Relaxed structures from a DFT study of the gas-phase ligand exchange BCl3 + AlH3 → BHCl2 + AlH2Cl

They can include metastable forms and fragments. Learned potentials proposed many of the starting structures.

A free molecule (1 B, 2 Cl and 1 H atoms, singlet), relaxed in ωB97X-D3(BJ):
4
pbc="F F F"
Cl -0.938 -1.052 0.903
B 0.07 -0.056 -0.101
H 0.693 -0.547 -0.987
Cl 0.175 1.655 0.185

The products' complex (1 Al, 1 B, 3 Cl and 3 H atoms, singlet), relaxed in ωB97X-D3(BJ):
8
pbc="F F F"
Cl 0.396 -2.541 1.308
B 0.622 0.901 -0.433
Cl -0.201 0.968 1.413
Cl -0.309 1.941 -1.54
Al -0.665 -0.963 0.457
H -2.084 -1.076 -0.176
H 1.785 1.092 -0.276
H 0.454 -0.322 -0.753

An intermediate (1 Al, 1 B, 3 Cl and 3 H atoms, singlet), relaxed in ωB97X-D3(BJ):
8
pbc="F F F"
Cl -0.24 -1.071 2.269
B 0.283 -0.899 0.579
Cl 1.082 -2.269 -0.225
Cl 1.489 0.722 0.442
Al -0.369 1.108 -0.725
H -0.712 -0.538 -0.121
H -0.154 0.921 -2.267
H -1.379 2.026 0.049

The products' complex (1 Al, 1 B, 3 Cl and 3 H atoms, singlet), relaxed in ωB97X-D3(BJ):
8
pbc="F F F"
Cl 0.356 0.601 2.769
B 0.079 -0.402 1.333
Cl -1.47 0.265 0.321
Cl 1.522 -0.133 0.023
Al -0.105 0.343 -1.512
H 0.043 1.827 -2.006
H -0.362 -0.928 -2.4
H -0.064 -1.573 1.472
